Relaxed structures: CdSe0.3125Te0.6875/InP0.625Sb0.375 on CdSe0.6875Te0.3125(110)

Each layer is strained to the substrate's lattice, and an alloy is one quasirandom cell.

Bulk InP0.625Sb0.375, strained in its (110) plane (InP0.625Sb0.375), relaxed in r2SCAN+rVV10:
{"group": "Pm", "cell": {"a": 8.83, "b": 8.55, "c": 12.488, "beta": 90.0}, "sites": [["In", "1a", 0.0004, 0, 0.0235], ["In", "1a", 0.0168, 0, 0.5042], ["In", "1a", 0.4786, 0, 0.4856], ["In", "1a", 0.4995, 0, 0.0181], ["In", "1b", 0.0026, 0.5, 0.4924], ["In", "1b", 0.0142, 0.5, 0.0106], ["In", "1b", 0.4827, 0.5, 0.0062], ["In", "1b", 0.5015, 0.5, 0.4736], ["In", "2c", 0.2353, 0.2677, 0.7523], ["In", "2c", 0.2471, 0.2517, 0.2512], ["In", "2c", 0.7514, 0.2659, 0.2409], ["In", "2c", 0.7682, 0.2502, 0.7381], ["P", "1a", 0.2416, 0, 0.3685], ["P", "1b", 0.2435, 0.5, 0.8832], ["P", "1b", 0.2462, 0.5, 0.3699], ["P", "1b", 0.7563, 0.5, 0.3695], ["P", "2c", 0.0042, 0.256, 0.133], ["P", "2c", 0.0081, 0.2556, 0.6192], ["P", "2c", 0.4947, 0.2557, 0.1324], ["Sb", "1a", 0.2452, 0, 0.8825], ["Sb", "1a", 0.7535, 0, 0.3721], ["Sb", "1a", 0.7552, 0, 0.8821], ["Sb", "1b", 0.7531, 0.5, 0.8815], ["Sb", "2c", 0.4955, 0.2561, 0.621]]}

A superlattice of the two layers (32 Cd, 32 In, 20 P, 12 Sb, 10 Se and 22 Te atoms), relaxed in r2SCAN:
128
Lattice="8.8303 0 0 0 12.488 0 0 0 35.6576" pbc="T T T"
Cd 4.393 0.129 0.836
Cd 0 6.173 0.877
Cd 0.003 0.23 1.066
Se 2.169 4.567 1.119
Se 6.679 4.555 1.23
Te 6.638 10.92 1.214
Cd 4.429 6.036 1.347
Te 2.178 10.916 1.285
Te 4.445 1.514 3.333
Cd 2.115 3.052 3.336
Te 8.809 7.588 3.336
Se 8.801 1.525 3.427
Cd 6.714 3.149 3.527
Se 4.442 7.595 3.521
Cd 2.297 9.153 3.51
Cd 6.535 9.222 3.462
Cd 4.405 0.042 5.72
Cd 0.013 0.077 5.653
Te 2.218 4.549 5.714
Cd 8.751 6.123 5.718
Cd 4.501 6.161 5.744
Te 6.631 10.84 5.742
Se 6.62 4.569 5.778
Te 2.202 10.816 5.769
Te 4.437 1.546 8.092
Te 8.818 1.52 8.099
Cd 6.637 3.268 8.12
Te 4.428 7.609 8.147
Te 8.824 7.598 8.097
Cd 2.202 9.308 8.133
Cd 6.634 9.321 8.087
Cd 2.205 3.205 8.189
Cd 4.424 0.007 10.427
Se 2.213 4.591 10.45
Cd 8.822 6.046 10.433
Te 6.641 10.827 10.428
Cd 8.827 0.07 10.519
Se 6.624 4.567 10.461
Cd 4.43 6.071 10.509
Te 2.198 10.821 10.491
Cd 2.123 3.097 12.641
Se 8.806 1.565 12.71
Se 4.429 7.595 12.69
Cd 6.527 9.199 12.685
Te 4.44 1.551 12.762
Cd 6.707 3.191 12.753
Te 8.818 7.6 12.765
Cd 2.304 9.175 12.77
Cd 0.022 0.053 14.898
Cd 4.487 6.151 14.905
Se 6.62 4.574 15.047
Te 6.622 10.84 14.954
Cd 4.399 0.04 15.132
Te 2.218 4.529 15.061
Cd 8.765 6.116 15.14
Te 2.208 10.803 15.062
Te 0.004 1.538 17.328
Te 4.368 7.678 17.286
Cd 6.61 9.384 17.346
Cd 6.655 3.332 17.436
Te 4.416 1.571 17.503
Te 0.037 7.702 17.48
Cd 2.18 3.288 17.608
Cd 2.215 9.545 17.595
P 6.654 4.699 19.581
In 4.424 6.013 19.606
Sb 6.63 10.997 19.572
P 2.173 11.059 19.638
P 2.183 4.715 19.701
In 0.105 0.067 19.786
In 8.827 6.112 19.844
In 4.283 0.009 19.91
In 6.621 3.083 21.575
In 2.066 9.449 21.621
P 0.032 1.742 21.732
Sb 4.377 7.842 21.69
In 6.792 9.281 21.747
P 4.371 1.735 21.813
In 2.193 3.214 21.78
P 0.069 7.801 21.806
In 8.827 0.371 23.93
P 2.135 4.668 23.939
Sb 6.658 4.7 23.883
In 4.233 6.125 23.881
Sb 2.158 11.092 23.91
Sb 6.669 11.08 23.9
In 4.412 0.288 23.972
In 0.147 6.353 23.963
P 0.034 1.735 26.118
P 4.37 1.73 26.124
In 2.184 3.209 26.087
P 0.067 7.808 26.115
Sb 4.378 7.814 26.089
In 6.781 9.294 26.053
In 6.634 3.091 26.182
In 2.08 9.461 26.196
In 4.26 0.141 28.184
In 0.12 0.195 28.198
P 2.172 4.702 28.199
P 6.674 4.69 28.194
In 4.426 6.008 28.216
In 0.015 6.223 28.188
P 2.152 11.096 28.184
Sb 6.644 11.067 28.21
P 4.368 1.726 30.245
In 6.637 3.075 30.194
In 2.082 9.474 30.179
P 0.04 1.723 30.287
In 2.185 3.21 30.309
P 0.072 7.818 30.251
Sb 4.37 7.819 30.34
In 6.779 9.288 30.361
In 4.415 0.295 32.404
In 0.142 6.366 32.402
In 8.829 0.36 32.483
P 2.138 4.689 32.454
Sb 6.654 4.736 32.456
Sb 2.169 11.094 32.474
Sb 6.662 11.085 32.514
In 4.234 6.149 32.566
P 4.389 1.737 34.539
In 2.187 3.128 34.52
P 0.04 7.775 34.553
In 6.76 9.232 34.605
In 2.09 9.299 34.632
P 0.019 1.721 34.663
In 6.63 3.042 34.676
Sb 4.397 7.738 34.835
